Relaxed surfaces of HgIGaO6 (P312)

Miller indices refer to the conventional cell with roughly a = 5.1 Å, c = 5.1 Å. A slab's termination, or an adsorbate's site, needn't be the most stable one. Unless it was free, the lattice is the bulk crystal's, which may come from another functional.

A (2-1-12) slab (6 Ga, 6 Hg, 6 I and 36 O atoms), relaxed in r2SCAN+rVV10 with the first 24 atoms held:
54
Lattice="7.0921 0 0 0 8.8648 0 0 0 24.7318" pbc="T T F"
O 3.895 4.488 10.506
O 3.641 1.625 10.75
O 3.71 7.184 10.683
Ga 5.098 2.955 10.82
Hg 1.552 4.432 10.82
I 5.098 5.91 10.82
O 6.555 1.625 10.891
O 6.486 7.184 10.958
O 6.301 4.488 11.135
O 2.048 0.056 12.277
O 1.864 2.751 12.455
O 1.794 6.058 12.521
Hg 6.797 0 12.592
I 3.251 1.477 12.592
Ga 3.251 7.387 12.592
O 4.639 2.751 12.729
O 4.708 6.058 12.663
O 4.454 0.056 12.907
O 0.202 4.488 14.049
O 0.017 7.184 14.226
O 7.039 1.625 14.293
Ga 1.404 2.955 14.363
Hg 4.951 4.432 14.363
I 1.404 5.91 14.363
O 2.861 6.674 6.83
O 2.604 3.962 6.979
I 1.305 5.821 7.006
O 0.11 7.235 7.087
O 0.351 1.677 7.252
O 3.411 1.086 7.412
Ga 2.13 2.274 7.555
Hg 4.335 4.648 7.828
O 5.767 0.092 8.744
O 5.62 2.841 8.927
O 1.2 5.849 8.889
I 6.952 1.506 9.05
O 5.459 6.057 8.95
Ga 6.969 7.461 8.995
Hg 3.423 8.623 8.986
O 1.332 2.707 9.291
O 1.052 0.044 9.407
O 2.874 1.627 14.422
O 2.819 7.152 14.475
O 2.624 4.504 14.642
O 5.278 2.968 15.976
Ga 6.885 7.565 16.08
Hg 3.173 8.798 16.144
I 6.651 1.752 16.184
O 1.015 2.885 16.25
O 1.015 6.084 16.193
O 5.358 8.678 16.163
O 5.309 6.076 16.382
O 1.014 0.059 16.502
O 5.052 5.652 17.523

A (2-1-12) slab (6 Ga, 6 Hg, 6 I and 36 O atoms), relaxed in r2SCAN+rVV10:
54
Lattice="7.0921 0 0 0 8.8648 0 0 0 23.767" pbc="T T F"
O 2.835 1.764 6.617
O 2.801 6.823 6.584
O 0.507 4.413 6.841
O 0.161 7.016 7.268
O 0.027 1.692 7.361
Ga 1.609 2.828 7.381
I 1.586 5.853 7.426
O 2.832 4.39 7.631
Hg 4.009 0.764 7.836
Hg 5.048 4.443 7.764
O 5.615 0.068 8.915
O 5.466 2.739 9.127
O 5.469 6.093 9.142
I 6.925 1.488 9.195
O 1.38 6.034 9.249
Ga 6.909 7.398 9.166
O 1.206 2.782 9.296
O 0.974 0.053 9.419
O 3.887 4.497 10.661
O 3.722 7.19 10.821
O 3.6 1.653 10.919
O 6.564 1.64 11.038
I 5.075 5.94 11.038
Ga 5.076 2.967 11.079
Hg 1.563 4.387 11.069
O 6.525 7.178 11.071
O 6.307 4.501 11.24
O 2.042 0.068 12.527
I 3.274 1.508 12.729
O 1.824 2.746 12.696
O 1.785 6.073 12.729
Ga 3.273 7.4 12.688
Hg 6.787 8.819 12.698
O 4.749 6.085 12.848
O 4.627 2.757 12.946
O 4.462 0.064 13.106
O 0.283 4.486 14.348
O 6.969 1.602 14.518
O 0.051 7.215 14.471
O 2.88 1.66 14.624
Ga 1.44 2.965 14.601
I 1.425 5.921 14.572
O 2.883 7.171 14.64
O 2.734 4.5 14.852
Hg 4.341 5.196 15.931
Hg 3.301 0.01 16.003
O 5.517 8.822 16.136
I 6.763 1.42 16.341
O 1.23 6.125 16.406
Ga 6.74 7.26 16.386
O 1.096 2.584 16.499
O 0.75 8.846 16.926
O 5.514 6.197 17.15
O 5.548 2.391 17.183

A (2-1-12) slab (9 Ga, 9 Hg, 9 I and 54 O atoms), relaxed in r2SCAN+rVV10 with the first 27 atoms held:
81
Lattice="7.0921 0 0 0 8.8648 0 0 0 29.0815" pbc="T T F"
O 2.048 0.056 12.455
O 1.864 2.751 12.632
O 1.794 6.058 12.699
Hg 6.797 0 12.769
I 3.251 1.477 12.769
O 4.708 6.058 12.84
Ga 3.251 7.387 12.769
O 4.639 2.751 12.907
O 4.454 0.056 13.084
O 0.202 4.488 14.226
O 0.017 7.184 14.403
O 7.039 1.625 14.47
Ga 1.404 2.955 14.541
Hg 4.951 4.432 14.541
I 1.404 5.91 14.541
O 2.862 1.625 14.611
O 2.792 7.184 14.678
O 2.607 4.488 14.855
O 5.447 0.056 15.998
O 5.262 2.751 16.175
O 5.193 6.058 16.242
Hg 3.104 0 16.312
I 6.65 1.477 16.312
Ga 6.65 7.387 16.312
O 0.945 2.751 16.45
O 1.015 6.058 16.383
O 0.76 0.056 16.627
O 2.854 1.797 6.598
O 2.779 6.849 6.58
O 0.495 4.42 6.836
O 0.043 1.687 7.346
O 0.139 7.02 7.264
Ga 1.613 2.839 7.369
I 1.571 5.867 7.419
O 2.827 4.412 7.616
Hg 5.055 4.447 7.713
Hg 4.012 0.772 7.813
O 5.615 0.073 8.896
O 5.465 2.744 9.084
O 5.439 6.105 9.114
I 6.931 1.489 9.181
O 1.361 6.041 9.243
Ga 6.898 7.404 9.171
O 1.21 2.786 9.281
O 0.972 0.05 9.409
O 3.861 4.497 10.632
O 3.618 1.635 10.949
O 3.698 7.185 10.858
O 6.556 1.65 11.012
Ga 5.036 2.946 11.011
I 5.044 5.943 10.995
Hg 1.527 4.4 11.057
O 6.484 7.179 11.075
O 6.263 4.5 11.233
O 3.638 4.5 17.848
Hg 1.282 4.4 18.025
O 3.417 7.179 18.007
O 3.345 1.65 18.069
O 6.283 1.635 18.133
Ga 4.865 2.946 18.07
I 4.857 5.943 18.087
O 6.203 7.185 18.223
O 6.04 4.497 18.449
O 1.837 0.05 19.673
O 1.599 2.786 19.8
O 1.448 6.041 19.838
I 2.97 1.489 19.901
Ga 3.003 7.404 19.91
O 4.436 2.744 19.998
O 4.462 6.105 19.967
O 4.286 0.073 20.185
Hg 5.889 0.772 21.268
Hg 4.846 4.447 21.368
O 7.074 4.412 21.465
O 2.766 1.687 21.736
Ga 1.196 2.839 21.712
I 1.237 5.867 21.663
O 2.67 7.02 21.817
O 2.314 4.42 22.246
O 7.047 1.797 22.483
O 0.029 6.849 22.501
